Relaxed structures: amorphous As18S67.2Se14.8

A learned potential made each cell by melting and quenching, and set its density. DFT then relaxed only the atoms.

A cell of the glass (As14S53Se12), relaxed in r2SCAN-D3:
79
Lattice="13.0835 0 0 0 13.0835 0 0 0 13.0835" pbc="T T T"
As 6.421 3.925 0.012
As 8.178 12.627 0.208
Se 2.486 4.639 0.5
S 9.603 1.002 1.143
S 4.082 12.411 1.149
As 10.062 8.678 1.153
S 12.154 9.46 1.241
S 3.635 1.443 1.339
Se 11.86 4.298 1.345
S 5.654 7.436 1.272
S 2.282 11.563 1.324
As 0.597 5.89 1.491
S 0.407 1.179 1.942
S 6.645 3.094 2.169
S 3.837 7.574 2.188
As 3.518 5.296 2.564
S 9.005 10.957 2.616
S 12.349 2.638 2.745
S 2.309 1.483 2.834
S 7.033 7.608 2.807
As 10.262 12.697 2.871
S 7.985 4.368 3.025
S 10.019 7.462 3.156
S 2.003 11.329 3.428
S 1.484 5.534 3.543
As 12.301 9.532 3.506
S 1.491 9.377 3.648
S 11.964 7.296 3.76
S 6.939 5.896 3.949
S 8.937 0.876 4.387
S 5.158 0.393 4.669
As 6.617 11.738 4.778
S 11.272 3.819 5.412
S 11.959 12.355 5.664
S 0.582 0.372 5.77
S 8.409 12.675 5.874
S 3.082 7.942 6.016
S 4.441 4.805 6.173
S 13.049 3.676 6.413
As 3.883 0.46 6.499
Se 9.778 4.967 6.555
Se 5.809 10.651 6.834
S 3.727 11.318 6.795
Se 4.769 6.854 6.935
Se 8.043 3.405 7.005
S 10.901 9.478 7.194
S 0.264 1.812 7.284
S 3.174 3.754 7.411
As 0.084 6.906 7.479
S 1.723 8.462 7.47
As 12.452 11.087 7.511
As 10.934 1.13 7.985
Se 5.492 1.25 8.108
S 11.711 8.228 8.625
S 4.159 2.852 8.95
S 11.458 12.44 9.13
S 7.737 3.582 9.177
S 6.942 5.452 9.509
S 0.529 5.822 9.497
Se 7.88 10.372 9.616
S 10.879 2.616 9.686
S 2.103 12.612 9.652
S 2.487 6.13 9.924
S 8.579 6.568 10.025
As 3.42 9.564 10.011
S 1.537 10.803 10.432
S 6.366 9.194 10.736
Se 0.883 2.632 10.948
S 9.513 10.135 11.106
S 11.849 1.98 11.35
Se 2.695 7.73 11.437
Se 2.188 0.824 11.49
S 7.688 0.99 11.52
S 4.908 10.435 11.499
S 9.94 11.913 12.014
S 5.956 1.908 12.06
As 8.509 6.372 12.322
S 8.586 4.123 12.563
Se 10.807 6.886 12.611

A cell of the glass (As14S54Se12), relaxed in r2SCAN-D3:
80
Lattice="13.1379 0 0 0 13.1379 0 0 0 13.1379" pbc="T T T"
S 1.694 12.311 0.19
S 5.64 0.956 0.815
S 3.335 8.212 0.762
S 12.149 1.85 1.035
As 12.083 4.122 1.009
S 6.734 8.286 1.058
As 4.983 9.733 1.224
S 8.171 11.49 1.189
S 10.252 1.33 1.558
S 6.258 4.696 1.821
S 1.697 8.681 1.86
As 9.286 5.684 2.544
S 2.542 1.944 2.589
Se 9.817 11.239 2.655
As 4.796 1.879 2.765
S 7.853 3.909 2.798
S 2.367 3.953 3.049
S 11.247 4.685 3.059
S 5.275 6.039 3.135
S 10.077 9.119 3.112
Se 1.775 7.276 3.599
S 5.219 12.99 3.714
As 8.236 8.513 4.271
S 11.806 1.681 4.573
S 2.546 10.546 4.582
S 9.092 6.469 4.71
As 8.699 0.655 4.947
S 5.182 5.16 4.946
S 12.256 12.87 5.017
As 3.303 3.832 5.181
As 1.773 8.657 5.576
S 5.462 0.484 5.679
S 6.948 1.894 5.687
S 10.143 2.245 5.662
S 12.617 8.849 5.748
Se 0.051 4.866 6.118
S 2.159 5.491 6.277
S 9.938 10.874 6.336
S 8.768 9.219 6.45
Se 3.001 11.398 6.587
S 1.877 0.16 6.732
S 8.836 12.532 6.851
S 13.048 12.752 6.92
Se 13.021 3.014 7.479
S 5.57 7.564 7.46
S 12.434 8.021 7.612
S 4.797 3.923 7.861
S 6.691 4.422 7.946
As 6.186 10.942 8.006
S 9 6.543 8.476
S 6.838 6.424 8.752
Se 4.746 9.076 8.8
S 11.876 9.464 8.976
Se 5.076 12.746 9.141
S 12.963 4.049 9.512
As 0.631 10.551 9.609
S 7.795 10.867 9.631
S 8.059 1.302 9.974
S 9.547 5.855 10.279
S 3.071 5.627 10.714
As 0.261 7.324 10.776
As 6.878 12.64 10.774
S 12.806 2.594 10.873
S 12.363 11.904 10.953
S 1.519 9.178 11.136
S 9.694 1.111 11.208
S 10.007 7.608 11.426
Se 5.942 3.665 11.506
S 2.155 0.044 11.611
Se 1.739 2.256 11.702
S 1.461 5.833 12.02
Se 4.828 5.645 12.093
As 7.186 9.047 12.099
S 5.284 10.286 12.168
S 4.838 1.896 12.329
S 11.753 7.308 12.415
S 8.805 10.683 12.572
Se 10.045 4.291 12.897
Se 12.661 11.374 12.975
As 8.913 2.17 13.082

A cell of the glass (As14S52Se11), relaxed in r2SCAN-D3:
77
Lattice="12.9652 0 0 0 12.9652 0 0 0 12.9652" pbc="T T T"
S 5.12 5.568 0.018
S 3.597 4.285 0.259
S 8.273 6.206 0.54
S 8.216 8.277 0.55
S 4.906 0.738 0.748
S 10.057 1.333 0.745
As 2.023 5.581 1.35
Se 6.643 5.41 1.746
S 0.87 3.696 1.863
S 3.366 1.004 2.217
S 0.883 10.525 2.302
Se 9.711 11.034 2.281
As 9.393 8.591 2.468
S 9.605 1.97 2.714
S 12.214 4.572 2.776
S 0.884 8.541 2.88
S 3.956 2.621 3.241
S 3.213 5.956 3.264
S 11.246 1.241 3.664
As 3.001 8.167 3.661
Se 7.453 8.492 3.818
S 1.395 11.72 3.848
S 6.791 12.414 3.765
S 6.893 1.554 4.035
Se 8.797 11.712 4.318
As 11.796 3.247 4.622
S 5.085 1.976 4.87
S 9.79 5.874 5.112
S 0.826 2.466 5.222
Se 12.751 11.791 5.411
As 11.905 6.721 5.518
S 1.966 8.015 5.745
Se 6.323 6.305 5.83
As 8.388 7.498 5.82
As 1.576 4.436 6.133
S 4.531 11.635 6.647
S 2.932 12.852 6.8
S 11.352 8.463 6.907
S 3.041 6.838 7.03
S 12.584 5.198 7.064
As 1.293 11.285 7.228
S 8.66 12.127 7.49
S 6.473 1.936 7.633
S 9.967 2.055 7.823
Se 6.558 5.223 7.906
As 7.207 10.464 7.937
S 2.114 3.159 7.956
As 3.998 8.459 8.315
S 10.189 7.737 8.474
S 5.334 11.52 8.619
S 0.031 12.535 8.673
As 8.194 0.982 8.78
S 9.751 3.838 8.832
S 5.087 1.755 9.193
Se 2.952 4.552 9.426
S 6.893 6.783 9.429
S 2.113 9.188 9.443
As 10.771 10.487 9.785
S 7.72 9.718 10.044
S 4.887 3.463 10.194
As 4.767 7.028 10.206
S 11.148 8.236 10.205
S 12.844 11.272 10.283
S 0.194 2.429 10.62
As 10.122 2.975 10.901
Se 2.703 0.45 11.019
S 1.795 7.956 11.018
S 0.129 4.417 11.13
Se 7.815 11.438 11.384
S 5.024 8.908 11.508
S 10.063 11.567 11.625
S 8.141 3.342 11.978
S 11.181 4.667 11.971
S 0.811 1.145 12.082
S 3.899 12.389 12.552
Se 3.167 8.66 12.672
S 8.242 1.449 12.87

A cell of the glass (As14S53Se12), relaxed in r2SCAN-D3:
79
Lattice="13.0835 0 0 0 13.0835 0 0 0 13.0835" pbc="T T T"
Se 12.02 1.136 0.041
As 3.375 6.022 0.063
S 4.732 4.303 0.614
As 0.201 3 0.761
S 3.861 10.544 0.867
Se 6.667 5.307 1.155
S 5.966 0.044 1.252
S 10.894 5.59 1.286
S 9.385 6.946 1.401
S 11.661 11.148 1.419
S 12.714 6.511 1.774
As 5.042 8.759 1.827
S 1.851 1.951 1.947
S 4.247 12.23 1.934
Se 3.103 7.372 2.033
S 7.52 12.139 2.177
S 7.509 3.991 2.713
As 10.847 10.108 3.329
S 0.998 12.193 3.544
S 0.866 1.19 3.575
S 0.129 5.733 3.583
S 5.09 9.442 3.974
As 7.58 0.306 4.07
S 7.144 9.331 4.178
Se 12.915 9.259 4.248
S 4.335 2.79 4.391
S 3.112 4.351 4.411
S 10.89 12.144 4.376
S 7.011 4.557 4.618
As 12.155 7.143 5.089
S 2.287 11.756 5.093
S 9.052 12.102 5.252
S 5.946 12.361 5.303
Se 8.537 5.987 5.386
Se 10.029 2.925 5.472
As 2.491 7.581 5.728
S 12.172 2.72 5.981
Se 4.028 5.761 5.969
As 7.298 7.984 6.009
S 3.775 1.634 6.09
S 5.532 0.785 6.64
S 9.369 8.715 6.567
S 0.576 6.804 6.727
S 1.347 12.421 6.798
S 9.012 1.822 7.139
S 3.478 8.672 7.453
S 12.406 3.622 7.834
As 0.774 10.526 7.969
S 10.569 11.437 8.03
Se 6.083 3.392 8.114
S 7.269 10.732 8.403
S 8.363 3.17 8.479
As 9.243 9.667 8.651
S 5.832 6.68 8.916
As 3.591 7.048 9.033
S 3.751 11.916 9.014
S 1.808 2.046 9.143
S 12.771 2.056 9.069
S 12.208 11.437 9.255
S 5.746 4.786 9.741
S 10.369 6.118 9.827
S 2.048 10.932 9.843
S 10.234 0.667 10.333
S 13.062 8.057 10.565
As 6.572 10.341 10.556
S 5.002 12.07 10.574
Se 12.377 5.923 10.698
As 8.016 0.516 10.768
S 3.695 8.447 10.908
Se 2.23 1.515 11.19
Se 8.768 5.859 11.34
As 10.416 2.367 11.788
S 8.057 11.514 11.76
S 4.946 7.28 12.041
S 1.741 3.428 12.208
Se 0.278 8.949 12.511
S 8.312 1.879 12.561
S 8.992 7.675 12.566
S 11.33 9.995 12.901

A cell of the glass (As14S52Se11), relaxed in r2SCAN-D3:
77
Lattice="12.9652 0 0 0 12.9652 0 0 0 12.9652" pbc="T T T"
Se 6.841 8.163 0.032
S 6.54 6.103 0.75
S 11.643 7.441 0.743
As 4.849 9.224 0.972
S 1.925 7.697 1.308
S 1.286 11.65 1.402
S 2.904 1.586 1.484
S 7.939 11.464 1.615
As 9.491 9.982 2.417
As 12.92 10.209 2.55
Se 8.238 0.467 2.594
As 7.668 6.348 2.707
S 3.415 3.064 2.786
As 2 0.135 3.016
Se 1.62 4.398 3.119
Se 2.53 6.521 3.097
S 11.066 11.456 3.098
S 7.489 4.118 3.24
S 3.921 12.131 3.806
As 3.075 10.029 3.936
S 6.007 7.118 4.028
As 6.466 9.364 3.983
S 7.258 0.512 4.521
S 9.132 3.911 4.453
S 8.633 9.61 4.521
S 0.922 10.363 4.598
Se 11.959 1.051 4.89
S 0.776 2.168 5.534
S 8.856 0.202 5.933
S 3.629 9.313 6.038
S 4.9 2.211 6.111
S 8.49 6.672 6.158
Se 5.722 9.968 6.214
S 3.559 3.768 6.36
Se 8.463 4.433 6.484
S 12.401 5.476 6.489
As 12.611 12.509 6.631
S 1.305 6.322 6.698
S 11.143 10.743 6.65
S 4.222 0.561 7.147
S 4.76 5.288 7.074
As 0.157 3.474 7.346
S 9.753 7.561 7.436
S 7.996 12.273 7.501
S 11.088 2.568 7.736
S 12.441 9.64 7.815
S 11.705 0.757 8.458
S 1.732 6.13 8.75
S 7.47 0.918 8.761
S 8.366 8.458 8.781
Se 5.81 4.62 8.88
Se 1.883 0.834 9.155
S 4.19 0.93 9.153
S 3.755 10.491 9.504
S 3.849 8.473 9.565
S 12.523 10.675 9.577
S 1.808 7.892 9.702
As 10.325 10.801 10.279
S 9.515 8.674 10.422
S 8.966 4.127 10.567
S 4.945 5.438 10.746
As 7.865 0.054 10.833
As 0.774 3.409 10.87
As 10.906 5.156 11.073
S 1.378 1.267 11.235
S 3.286 11.131 11.431
S 9.863 0.9 11.542
S 6.779 1.84 11.735
S 4.038 3.931 11.848
S 12.024 3.637 12.339
S 2.162 4.547 12.31
As 8.771 2.723 12.352
S 12.286 8.831 12.375
Se 11.116 10.771 12.527
S 4.964 11.12 12.573
Se 9.912 6.322 12.943
S 3.415 7.857 12.881

A cell of the glass (As14S53Se12), relaxed in r2SCAN-D3:
79
Lattice="13.0835 0 0 0 13.0835 0 0 0 13.0835" pbc="T T T"
Se 5.01 8.374 0.419
S 9.397 6.101 0.728
S 1.109 2.689 0.937
S 8.376 4.26 0.933
As 11.755 12.287 0.913
S 10.737 1.238 1.044
As 1.977 0.587 1.063
S 8.167 11.622 1.091
S 1.425 7.161 1.687
S 0.843 9.096 1.77
S 7.462 0.267 1.928
S 0.481 12.538 2.287
S 9.369 6.803 2.592
Se 4.345 4.676 2.681
S 12.092 9.115 2.716
S 3.474 0.924 2.835
As 9.394 1.065 2.848
S 7.405 7.511 2.874
Se 8.798 10.617 2.926
S 10.254 12.17 3.636
S 12.859 2.245 3.895
Se 2.389 5.071 3.986
S 4.772 10.388 4.002
S 6.049 4.661 4.057
S 12.262 4.164 4.21
S 3.656 8.691 4.289
S 2.686 0.134 4.507
S 6.678 6.578 4.528
As 12.767 8.115 4.634
S 10.282 4.109 4.907
S 10.516 8.089 5.226
As 6.649 9.969 5.331
As 1.393 1.749 5.475
S 0.761 9.887 5.566
S 2.573 3.727 5.684
S 7.009 12.154 5.756
S 2.547 8.934 5.999
S 10.062 5.132 6.625
Se 4.939 1.483 6.981
As 11.43 11.506 7.093
S 0.804 1 7.31
S 10.377 8.353 7.252
S 5.766 9.579 7.399
S 9.583 10.212 7.474
S 10.02 0.162 7.74
Se 0.271 6.573 7.782
S 4.261 12.678 7.82
As 6.363 11.709 7.9
S 10.017 3.679 8.138
As 0.476 4.196 8.195
Se 3.609 5.94 8.312
S 5.581 2.786 8.697
S 2.644 4.092 9.003
S 12.562 11.099 8.963
Se 2.01 7.406 9.13
S 10.94 0.835 9.412
S 7.389 2.182 9.369
As 10.711 4.839 9.998
S 12.782 3.989 10.34
As 11.112 11.949 10.519
S 6.675 7.52 10.643
S 10.142 8.348 10.582
S 3.502 10 10.808
S 6.98 0.757 10.88
Se 8.153 9.169 10.898
As 4.755 0.943 11.169
S 5.263 10.842 11.19
S 9.957 3.237 11.418
Se 0.068 8.028 11.601
Se 12.886 12.765 11.908
As 2.244 3.118 12.099
S 8.101 3.898 12.053
S 2.472 5.355 12.433
S 6.051 6.736 12.416
S 11.2 8.61 12.412
S 3.121 8.705 12.513
S 5.007 12.297 12.645
Se 4.561 2.708 12.796
As 0.393 6.032 12.986
